Relaxed structures: Pm-3n V3Sn(110) on F-43m ZnSe(110)

2 cells of V3Sn(110) on 3 of ZnSe(110), with [1-10] along [1-1-2]; the film is strained by −0.8% and −0.8% in the plane and +1.1% along its normal. The learned potential PET-MAD placed the film on the substrate, for up to three pairs of terminations. DFT then relaxed up to 6 Å on each side of the interface, with the rest of the substrate held and the rest of the film rigid, and the same atoms of each slab alone.

The interface (30 Se, 16 Sn, 48 V and 30 Zn atoms), relaxed in r2SCAN+rVV10:
124
Lattice="3.9914 5.6447 0 -7.9828 5.6447 0 0 0 46.08" pbc="T T F"
Se -3.995 4.356 6.675
Se -0.003 4.356 6.675
Se -3.995 10.001 6.675
Zn -2 3.236 7.308
Zn 1.991 3.236 7.308
Zn -2 8.88 7.308
Zn -3.991 5.633 8.744
Zn 0.001 5.633 8.744
Zn -3.991 11.277 8.744
Se -5.988 7.052 8.845
Se -1.996 7.052 8.845
Se 1.995 7.052 8.845
Zn -1.994 2.833 10.844
Zn 1.997 2.833 10.844
Se -3.991 4.252 10.8
Se 0 4.252 10.8
Zn -1.994 8.478 10.844
Se -3.991 9.897 10.8
Zn 0 0 12.814
Se -1.996 1.411 12.814
Zn -3.991 5.645 12.814
Zn 0 5.645 12.814
Se -5.987 7.056 12.814
Se -1.996 7.056 12.814
Zn -1.996 2.822 14.809
Zn 1.996 2.822 14.809
Se -3.991 4.234 14.809
Se 0 4.234 14.809
Zn -1.996 8.467 14.809
Se -3.991 9.878 14.809
Zn 0 0 16.805
Se -1.996 1.411 16.805
Zn -3.991 5.645 16.805
Zn 0 5.645 16.805
Se -5.987 7.056 16.805
Se -1.996 7.056 16.805
Zn -1.996 2.822 18.801
Zn 1.996 2.822 18.801
Se -3.991 4.234 18.801
Se 0 4.234 18.801
Zn -1.996 8.467 18.801
Se -3.991 9.878 18.801
Se -5.986 7.034 20.728
Zn 0.006 0.042 20.751
Zn -0.024 5.609 20.848
Se -2.008 7.009 20.773
Se 1.983 7.04 20.796
Zn -4.008 5.603 20.862
Zn -1.941 3.11 22.453
Zn 1.971 2.967 22.553
Zn -1.964 8.484 22.687
Se -3.956 9.893 22.693
Se -3.972 4.24 22.932
Se 0.015 4.362 22.96
Se -5.619 7.124 24.47
Se -1.953 7.395 24.963
Zn -4.247 9.4 25.093
Zn -4.624 4.021 25.497
Zn -0.489 5.054 25.57
Se -0.841 1.099 25.73
V -3.91 6.563 26.244
V 1.269 2.931 26.349
V -2.239 3.029 26.446
V -6.489 5.879 26.354
V -0.636 7.433 27.149
V -2.723 8.882 27.157
V 3.216 4.645 27.346
V 1.259 6.064 27.329
V -4.245 4.527 27.865
V -1.212 4.501 27.954
V -5.32 7.381 28.028
V -0.257 1.835 28.055
Sn -2.754 6.668 28.82
Sn -2.759 2.512 29.04
Sn 1.248 3.886 29.008
Sn -6.711 5.301 28.986
V -0.28 6.008 29.783
V 2.756 6.027 29.811
V -4.19 8.844 29.814
V -1.275 8.81 29.797
V 1.243 1.761 30.701
V -0.743 3.206 30.705
V -2.753 4.649 30.694
V -4.719 6.029 30.683
V -2.263 7.404 31.487
V 1.731 4.612 31.6
V 0.729 7.428 31.594
V -3.259 10.247 31.566
Sn -0.758 1.081 32.419
Sn -4.749 3.904 32.419
Sn -0.758 5.313 32.417
Sn -4.749 8.136 32.417
V -2.258 3.194 33.318
V 0.744 3.204 33.316
V -6.25 6.016 33.318
V -3.247 6.026 33.316
V 3.233 4.607 34.178
V 1.236 6.019 34.177
V -0.759 7.429 34.178
V -2.755 8.842 34.177
V -0.264 1.782 35.046
V -4.255 4.604 35.046
V -1.254 4.618 35.047
V -5.246 7.44 35.047
Sn -2.754 2.492 35.897
Sn 1.236 3.904 35.901
Sn -6.745 5.314 35.897
Sn -2.756 6.726 35.901
V 2.703 5.979 36.862
V -0.231 6.067 36.862
V -1.288 8.801 36.862
V -4.222 8.889 36.862
V 1.239 1.785 37.616
V -0.763 3.2 37.619
V -2.752 4.607 37.616
V -4.754 6.022 37.619
V 1.702 4.565 38.503
V -2.289 7.388 38.503
V 0.778 7.482 38.501
V -3.213 10.304 38.501
Sn -0.746 1.092 39.469
Sn -4.737 3.914 39.469
Sn -0.766 5.304 39.468
Sn -4.758 8.127 39.468

The strained slab of Pm-3n V3Sn(110) alone (16 Sn and 48 V atoms), relaxed in r2SCAN+rVV10:
64
Lattice="3.9914 5.6447 0 -7.9828 5.6447 0 0 0 26.88" pbc="T T F"
V -2.342 3.055 6.875
V 0.8 3.263 6.876
V -6.337 5.878 6.874
V -3.193 6.086 6.876
V 1.225 6 7.791
V -0.754 7.399 7.79
V -2.768 8.822 7.79
V -4.745 10.221 7.789
V -0.255 1.775 8.152
V -4.246 4.596 8.151
V -1.274 4.565 8.168
V -5.265 7.387 8.167
Sn -2.703 2.546 9.446
Sn 1.181 3.802 9.443
Sn -6.694 5.367 9.446
Sn -2.811 6.625 9.443
V 2.692 5.941 10.273
V -0.223 6.051 10.262
V -1.3 8.763 10.274
V -4.215 8.873 10.263
V 1.233 1.763 11.224
V -0.76 3.172 11.223
V -2.759 4.585 11.224
V -4.752 5.995 11.224
V 1.731 4.58 12.001
V -2.261 7.403 12.002
V 0.743 7.417 12.009
V -3.248 10.24 12.009
Sn -0.76 1.058 12.896
Sn -4.752 3.88 12.896
Sn -0.761 5.29 12.894
Sn -4.752 8.112 12.894
V -2.261 3.17 13.796
V 0.741 3.18 13.794
V -6.252 5.992 13.796
V -3.25 6.003 13.794
V 3.23 4.584 14.655
V 1.234 5.996 14.654
V -0.762 7.406 14.655
V -2.758 8.818 14.654
V -0.266 1.758 15.523
V -4.258 4.581 15.523
V -1.257 4.594 15.524
V -5.249 7.416 15.524
Sn -2.757 2.468 16.375
Sn 1.233 3.881 16.378
Sn -6.748 5.29 16.375
Sn -2.759 6.703 16.378
V -0.234 6.044 17.34
V 2.701 5.955 17.34
V -1.291 8.778 17.34
V -4.225 8.866 17.34
V 1.237 1.762 18.094
V -0.765 3.176 18.097
V -2.755 4.584 18.094
V -4.757 5.998 18.097
V 1.7 4.542 18.981
V -2.292 7.364 18.981
V 0.775 7.458 18.978
V -3.216 10.281 18.978
Sn -0.749 1.068 19.946
Sn -4.74 3.891 19.946
Sn -0.769 5.281 19.945
Sn -4.76 8.103 19.945

The interface (30 Se, 16 Sn, 48 V and 30 Zn atoms), relaxed in r2SCAN+rVV10:
124
Lattice="3.9914 5.6447 0 -7.9828 5.6447 0 0 0 48" pbc="T T F"
Se -3.995 4.356 7.244
Se -0.003 4.356 7.244
Se -3.995 10.001 7.244
Zn -2 3.236 7.876
Zn 1.991 3.236 7.876
Zn -2 8.88 7.876
Zn -3.991 5.633 9.313
Zn 0.001 5.633 9.313
Zn -3.991 11.277 9.313
Se -5.988 7.052 9.414
Se -1.996 7.052 9.414
Se 1.995 7.052 9.414
Zn -1.994 2.833 11.412
Zn 1.997 2.833 11.412
Se -3.991 4.252 11.369
Se 0 4.252 11.369
Zn -1.994 8.478 11.412
Se -3.991 9.897 11.369
Zn 0 0 13.382
Se -1.996 1.411 13.382
Zn -3.991 5.645 13.382
Zn 0 5.645 13.382
Se -5.987 7.056 13.382
Se -1.996 7.056 13.382
Zn -1.996 2.822 15.378
Zn 1.996 2.822 15.378
Se -3.991 4.234 15.378
Se 0 4.234 15.378
Zn -1.996 8.467 15.378
Se -3.991 9.878 15.378
Zn 0 0 17.374
Se -1.996 1.411 17.374
Zn -3.991 5.645 17.374
Zn 0 5.645 17.374
Se -5.987 7.056 17.374
Se -1.996 7.056 17.374
Zn -1.996 2.822 19.369
Zn 1.996 2.822 19.369
Se -3.991 4.234 19.369
Se 0 4.234 19.369
Zn -1.996 8.467 19.369
Se -3.991 9.878 19.369
Zn 0.055 5.746 21.258
Se -2.042 6.983 21.29
Se -1.926 1.459 21.364
Se -5.992 7.047 21.384
Zn -3.979 11.225 21.438
Zn -4.051 5.553 21.454
Zn -2.062 8.555 23.102
Zn -1.951 3.103 23.161
Se 0.122 4.38 23.253
Zn -5.859 8.557 23.282
Se -4.07 4.195 23.502
Se -3.96 9.984 23.527
Zn 0.057 6.218 24.91
Se -2.334 6.629 24.97
Se -1.908 1.94 25.353
Se -5.859 7.025 25.417
Sn -3.009 8.528 26.58
Zn 0.126 0.64 26.681
Zn -3.64 3.568 26.651
Sn 0.548 4.657 26.886
V -5.226 5.778 27.496
V -1.84 5.961 27.494
V -5.682 8.373 27.547
V -1.317 2.757 27.682
V 0.496 6.969 28.592
V -3.511 10.04 28.645
V 2.434 5.622 28.677
V -1.3 8.509 28.657
V -3.925 7.106 28.94
V -2.929 4.225 29.018
V 0.9 1.425 29.12
V -0.053 4.192 29.409
Sn -5.384 5.078 30.195
Sn -1.577 6.314 30.228
Sn -5.516 9.068 30.227
Sn -1.515 2.138 30.304
V 0.971 5.637 31.091
V -0.049 8.467 31.081
V -2.944 8.561 31.089
V -3.983 11.255 31.066
V 0.506 2.815 32.008
V -1.5 4.251 31.989
V -3.482 5.641 32.039
V -5.487 7.056 32.03
V -1.001 7.035 32.824
V 2.001 7.047 32.825
V -4.992 9.858 32.824
V -1.99 9.869 32.825
Sn -3.492 3.513 33.724
Sn 0.499 4.923 33.723
Sn -7.483 6.335 33.724
Sn -3.492 7.745 33.723
V -1.001 2.803 34.624
V -4.992 5.625 34.624
V -1.99 5.636 34.622
V -5.982 8.458 34.622
V 2.5 5.613 35.424
V 0.488 7.038 35.425
V -1.492 8.435 35.424
V -3.504 9.861 35.425
V -2.984 4.225 36.346
V -6.976 7.048 36.346
V 0.004 4.22 36.376
V -3.987 7.043 36.376
Sn -1.523 2.057 37.162
Sn -5.514 4.879 37.162
Sn -1.478 6.357 37.187
Sn -5.469 9.18 37.187
V -0.024 8.415 38.21
V -4.015 11.238 38.21
V 1.013 5.649 38.315
V -2.978 8.471 38.315
V 0.48 2.799 38.866
V -1.489 4.194 38.864
V -3.512 5.622 38.866
V -5.48 7.016 38.864
V 3.016 4.265 39.741
V -0.976 7.087 39.741
V -1.891 1.527 39.767
V -5.883 4.349 39.767
Sn -3.437 3.575 40.82
Sn -7.428 6.397 40.82

The strained slab of Pm-3n V3Sn(110) alone (16 Sn and 48 V atoms), relaxed in r2SCAN+rVV10:
64
Lattice="3.9914 5.6447 0 -7.9828 5.6447 0 0 0 28" pbc="T T F"
Sn 0.633 5.112 6.883
Sn -3.358 7.934 6.883
V -1.791 5.915 7.913
V -5.782 8.737 7.913
V -0.926 2.923 7.964
V -4.917 5.745 7.964
V 2.577 5.674 8.831
V 0.489 7.145 8.828
V -1.414 8.496 8.831
V -3.502 9.967 8.828
V 1.036 1.484 9.315
V -2.956 4.307 9.315
V 0.008 4.259 9.458
V -3.983 7.081 9.458
Sn -1.451 2.199 10.522
Sn 2.481 3.522 10.541
Sn -5.442 5.021 10.522
Sn -1.51 6.345 10.541
V 0.007 0.027 11.366
V -3.984 2.849 11.366
V 1.037 5.713 11.382
V -2.954 8.536 11.382
V 0.514 2.851 12.29
V -1.485 4.268 12.291
V -3.477 5.674 12.29
V -5.477 7.09 12.291
V -1.977 1.448 13.104
V -5.969 4.27 13.104
V 3.004 4.259 13.103
V -0.988 7.081 13.103
Sn 0.513 0.736 14.003
Sn -3.479 3.559 14.003
Sn 0.512 4.969 14.001
Sn -3.479 7.791 14.001
V -0.988 2.849 14.902
V 2.014 2.859 14.9
V -4.979 5.671 14.902
V -1.977 5.681 14.9
V 2.513 5.659 15.702
V 0.501 7.084 15.703
V -1.479 8.481 15.702
V -3.49 9.907 15.703
V 1.02 1.449 16.624
V -2.971 4.271 16.624
V 0.017 4.266 16.654
V -3.974 7.088 16.654
Sn -1.51 2.103 17.441
Sn -5.501 4.925 17.441
Sn 2.527 3.581 17.465
Sn -1.464 6.403 17.465
V 3.981 5.639 18.488
V -0.011 8.461 18.488
V 1.027 5.694 18.593
V -2.965 8.517 18.593
V 0.493 2.845 19.144
V -1.475 4.24 19.142
V -3.499 5.668 19.144
V -5.467 7.062 19.142
V -1.878 1.573 20.045
V 3.029 4.311 20.019
V -5.87 4.395 20.045
V -0.963 7.133 20.019
Sn -3.424 3.621 21.099
Sn -7.415 6.443 21.099
